Relaxed structures from a DFT study of these cases:
- a parallel bilayer of MoSe2 in AbA BcB stacking; at -2% biaxial strain, sites lettered from the bottom, anions in capitals
- a parallel bilayer of MoSe2 midway between AbA BcB and AbA CaC stacking; at -2% biaxial strain, sites lettered from the bottom, anions in capitals
- a parallel bilayer of MoSe2 in AbA AbA stacking; at -2% biaxial strain, sites lettered from the bottom, anions in capitals
- a parallel bilayer of MoSe2 sliding from AbA BcB to AbA CaC stacking; at -2% biaxial strain, sites lettered from the bottom, anions in capitals
- a parallel bilayer of MoSe2 with its upper layer shifted 1/6 of the cell's long diagonal from AbA AbA stacking; at -2% biaxial strain, sites lettered from the bottom, anions in capitals
- a parallel bilayer of MoSe2 with its upper layer shifted 5/12 of the cell's long diagonal from AbA AbA stacking; at -2% biaxial strain, sites lettered from the bottom, anions in capitals

They can include metastable forms, forms that only their symmetry keeps from distorting, and reference structures, such as a clean host or a free molecule. Many lattices were held, and may come from another functional.

A free-standing sheet (2 Mo and 4 Se atoms), relaxed in r2SCAN+rVV10:
6
Lattice="2.8026 -1.6181 0 2.8026 1.6181 0 0 0 24" pbc="T T F"
Se 0 0 6.699
Mo 1.868 0 8.383
Se 0 0 10.068
Se 0 0 13.932
Mo 1.868 0 15.617
Se 0 0 17.301

A free-standing sheet (2 Mo and 4 Se atoms), relaxed in r2SCAN+rVV10 with the layers' lateral shift held:
6
Lattice="2.8026 -1.6181 0 2.8026 1.6181 0 0 0 24" pbc="T T F"
Se 0.003 0 6.816
Mo 1.869 0 8.5
Se 5.602 0 10.185
Se 0.937 0 13.815
Mo 2.802 0 15.5
Se 0.932 0 17.184

A free-standing sheet (2 Mo and 4 Se atoms), relaxed in r2SCAN+rVV10:
6
Lattice="2.8026 -1.6181 0 2.8026 1.6181 0 0 0 24" pbc="T T F"
Se 0 0 6.98
Mo 1.868 0 8.664
Se 0 0 10.349
Se 1.868 0 13.651
Mo 3.737 0 15.336
Se 1.868 0 17.02

A free-standing sheet (2 Mo and 4 Se atoms), relaxed in r2SCAN+rVV10 with the layers' lateral shift held:
6
Lattice="2.8026 -1.6181 0 2.8026 1.6181 0 0 0 24" pbc="T T F"
Se 5.604 0 6.957
Mo 1.868 0 8.641
Se 0.001 0 10.326
Se 2.334 0 13.674
Mo 4.204 0 15.359
Se 2.336 0 17.043

A free-standing sheet (2 Mo and 4 Se atoms), relaxed in r2SCAN+rVV10 with the layers' lateral shift held:
6
Lattice="2.8026 -1.6181 0 2.8026 1.6181 0 0 0 24" pbc="T T F"
Se 0 0 6.936
Mo 1.869 0 8.62
Se 0 0 10.305
Se 2.803 0 13.695
Mo 4.671 0 15.38
Se 2.802 0 17.064

A free-standing sheet (1 Mo and 2 Se atoms), relaxed in r2SCAN+rVV10:
3
Lattice="2.8026 -1.6181 0 2.8026 1.6181 0 0 0 24" pbc="T T F"
Se 0 0 10.316
Mo 1.868 0 12
Se 0 0 13.684

A free-standing sheet (1 Mo and 2 Se atoms), relaxed in r2SCAN+rVV10:
3
Lattice="2.783 -1.6181 0 2.783 1.6181 0 0 0 18" pbc="T T F"
Se 5.565 0 7.312
Mo 1.857 0 9
Se 5.565 0 10.688

A free-standing sheet (1 Mo and 2 Se atoms), relaxed in r2SCAN+rVV10:
3
Lattice="2.8222 -1.6181 0 2.8222 1.6181 0 0 0 18" pbc="T T F"
Se 0.001 0 7.32
Mo 1.88 0 9
Se 0.001 0 10.68

A free-standing sheet (2 Mo and 4 Se atoms), relaxed in rev-vdW-DF2:
6
Lattice="2.7955 -1.614 0 2.7955 1.614 0 0 0 25" pbc="T T F"
Se 0 0 7.199
Mo 1.864 0 8.901
Se 0 0 10.606
Se 0 0 14.394
Mo 1.864 0 16.099
Se 0 0 17.801

A free-standing sheet (2 Mo and 4 Se atoms), relaxed in rev-vdW-DF2 with the layers' lateral shift held:
6
Lattice="2.7955 -1.614 0 2.7955 1.614 0 0 0 25" pbc="T T F"
Se 0.003 0 7.317
Mo 1.864 0 9.019
Se 5.588 0 10.724
Se 0.935 0 14.276
Mo 2.795 0 15.981
Se 0.929 0 17.683

A free-standing sheet (2 Mo and 4 Se atoms), relaxed in rev-vdW-DF2:
6
Lattice="2.7955 -1.614 0 2.7955 1.614 0 0 0 25" pbc="T T F"
Se 0 0 7.496
Mo 1.864 0 9.198
Se 0 0 10.903
Se 1.864 0 14.098
Mo 3.727 0 15.802
Se 1.864 0 17.504

A free-standing sheet (2 Mo and 4 Se atoms), relaxed in rev-vdW-DF2 with the layers' lateral shift held:
6
Lattice="2.7955 -1.614 0 2.7955 1.614 0 0 0 25" pbc="T T F"
Se 5.589 0 7.463
Mo 1.864 0 9.165
Se 0.002 0 10.87
Se 2.328 0 14.13
Mo 4.193 0 15.834
Se 2.33 0 17.537

A free-standing sheet (2 Mo and 4 Se atoms), relaxed in rev-vdW-DF2 with the layers' lateral shift held:
6
Lattice="2.7955 -1.614 0 2.7955 1.614 0 0 0 25" pbc="T T F"
Se 0 0 7.438
Mo 1.864 0 9.14
Se 0 0 10.845
Se 2.796 0 14.155
Mo 4.659 0 15.86
Se 2.795 0 17.562

A free-standing sheet (1 Mo and 2 Se atoms), relaxed in rev-vdW-DF2:
3
Lattice="2.7955 -1.614 0 2.7955 1.614 0 0 0 25" pbc="T T F"
Se 0 0 10.798
Mo 1.864 0 12.5
Se 0 0 14.202

A free-standing sheet (1 Mo and 2 Se atoms), relaxed in rev-vdW-DF2:
3
Lattice="2.7759 -1.614 0 2.7759 1.614 0 0 0 18" pbc="T T F"
Se 5.551 0 7.293
Mo 1.852 0 9
Se 5.551 0 10.707

A free-standing sheet (1 Mo and 2 Se atoms), relaxed in rev-vdW-DF2:
3
Lattice="2.8151 -1.614 0 2.8151 1.614 0 0 0 18" pbc="T T F"
Se 0.001 0 7.302
Mo 1.875 0 9
Se 0.001 0 10.698

A free-standing sheet (2 Mo and 4 Se atoms), relaxed in optB86b-vdW:
6
Lattice="2.7932 -1.6126 0 2.7932 1.6126 0 0 0 25" pbc="T T F"
Se 0 0 7.195
Mo 1.862 0 8.898
Se 0 0 10.603
Se 0 0 14.397
Mo 1.862 0 16.102
Se 0 0 17.805

A free-standing sheet (2 Mo and 4 Se atoms), relaxed in optB86b-vdW with the layers' lateral shift held:
6
Lattice="2.7932 -1.6126 0 2.7932 1.6126 0 0 0 25" pbc="T T F"
Se 0.003 0 7.311
Mo 1.862 0 9.013
Se 5.583 0 10.719
Se 0.934 0 14.281
Mo 2.793 0 15.986
Se 0.928 0 17.689

A free-standing sheet (2 Mo and 4 Se atoms), relaxed in optB86b-vdW:
6
Lattice="2.7932 -1.6126 0 2.7932 1.6126 0 0 0 25" pbc="T T F"
Se 0 0 7.488
Mo 1.862 0 9.19
Se 0 0 10.896
Se 1.862 0 14.104
Mo 3.724 0 15.809
Se 1.862 0 17.512

A free-standing sheet (2 Mo and 4 Se atoms), relaxed in optB86b-vdW with the layers' lateral shift held:
6
Lattice="2.7932 -1.6126 0 2.7932 1.6126 0 0 0 25" pbc="T T F"
Se 5.585 0 7.455
Mo 1.862 0 9.158
Se 0.002 0 10.863
Se 2.327 0 14.137
Mo 4.19 0 15.842
Se 2.329 0 17.545

A free-standing sheet (2 Mo and 4 Se atoms), relaxed in optB86b-vdW with the layers' lateral shift held:
6
Lattice="2.7932 -1.6126 0 2.7932 1.6126 0 0 0 25" pbc="T T F"
Se 0 0 7.431
Mo 1.862 0 9.134
Se 0 0 10.839
Se 2.794 0 14.161
Mo 4.655 0 15.866
Se 2.793 0 17.569

A free-standing sheet (1 Mo and 2 Se atoms), relaxed in optB86b-vdW:
3
Lattice="2.7932 -1.6126 0 2.7932 1.6126 0 0 0 25" pbc="T T F"
Se 0 0 10.797
Mo 1.862 0 12.5
Se 0 0 14.203

A free-standing sheet (1 Mo and 2 Se atoms), relaxed in optB86b-vdW:
3
Lattice="2.7736 -1.6126 0 2.7736 1.6126 0 0 0 18" pbc="T T F"
Se 5.546 0 7.293
Mo 1.851 0 9
Se 5.546 0 10.707

A free-standing sheet (1 Mo and 2 Se atoms), relaxed in optB86b-vdW:
3
Lattice="2.8127 -1.6126 0 2.8127 1.6126 0 0 0 18" pbc="T T F"
Se 0.001 0 7.301
Mo 1.873 0 9
Se 0.001 0 10.699

A free-standing sheet (2 Mo and 4 Se atoms), relaxed in LDA:
6
Lattice="2.7534 -1.5897 0 2.7534 1.5897 0 0 0 24" pbc="T T F"
Se 0 0 6.719
Mo 1.836 0 8.405
Se 0 0 10.094
Se 0 0 13.906
Mo 1.836 0 15.595
Se 0 0 17.281

A free-standing sheet (2 Mo and 4 Se atoms), relaxed in LDA with the layers' lateral shift held:
6
Lattice="2.7534 -1.5897 0 2.7534 1.5897 0 0 0 24" pbc="T T F"
Se 0.002 0 6.86
Mo 1.836 0 8.546
Se 5.504 0 10.235
Se 0.92 0 13.765
Mo 2.753 0 15.454
Se 0.916 0 17.14

A free-standing sheet (2 Mo and 4 Se atoms), relaxed in LDA:
6
Lattice="2.7534 -1.5897 0 2.7534 1.5897 0 0 0 24" pbc="T T F"
Se 0 0 7.08
Mo 1.836 0 8.766
Se 0 0 10.456
Se 1.836 0 13.544
Mo 3.671 0 15.233
Se 1.836 0 16.92

A free-standing sheet (2 Mo and 4 Se atoms), relaxed in LDA with the layers' lateral shift held:
6
Lattice="2.7534 -1.5897 0 2.7534 1.5897 0 0 0 24" pbc="T T F"
Se 5.505 0 7.039
Mo 1.836 0 8.726
Se 0.002 0 10.415
Se 2.293 0 13.585
Mo 4.13 0 15.274
Se 2.295 0 16.961

A free-standing sheet (2 Mo and 4 Se atoms), relaxed in LDA with the layers' lateral shift held:
6
Lattice="2.7534 -1.5897 0 2.7534 1.5897 0 0 0 24" pbc="T T F"
Se 5.506 0 7.008
Mo 1.836 0 8.695
Se 0.001 0 10.384
Se 2.754 0 13.616
Mo 4.589 0 15.305
Se 2.753 0 16.992

A free-standing sheet (1 Mo and 2 Se atoms), relaxed in LDA:
3
Lattice="2.7534 -1.5897 0 2.7534 1.5897 0 0 0 24" pbc="T T F"
Se 0 0 10.313
Mo 1.836 0 12
Se 0 0 13.687

A free-standing sheet (1 Mo and 2 Se atoms), relaxed in LDA:
3
Lattice="2.7341 -1.5897 0 2.7341 1.5897 0 0 0 18" pbc="T T F"
Se 5.467 0 7.309
Mo 1.825 0 9
Se 5.467 0 10.691

A free-standing sheet (1 Mo and 2 Se atoms), relaxed in LDA:
3
Lattice="2.7726 -1.5897 0 2.7726 1.5897 0 0 0 18" pbc="T T F"
Se 0.001 0 7.318
Mo 1.847 0 9
Se 0.001 0 10.682

A free-standing sheet (2 Mo and 4 Se atoms), relaxed in r2SCAN+rVV10 with the layers' lateral shift held:
6
Lattice="2.8026 -1.6181 0 2.8026 1.6181 0 0 0 24" pbc="T T F"
Se 2.802 1.615 6.883
Mo 1.868 0 8.567
Se 2.803 -1.615 10.252
Se 2.803 0.401 13.748
Mo 4.671 0.405 15.433
Se 2.802 0.408 17.117
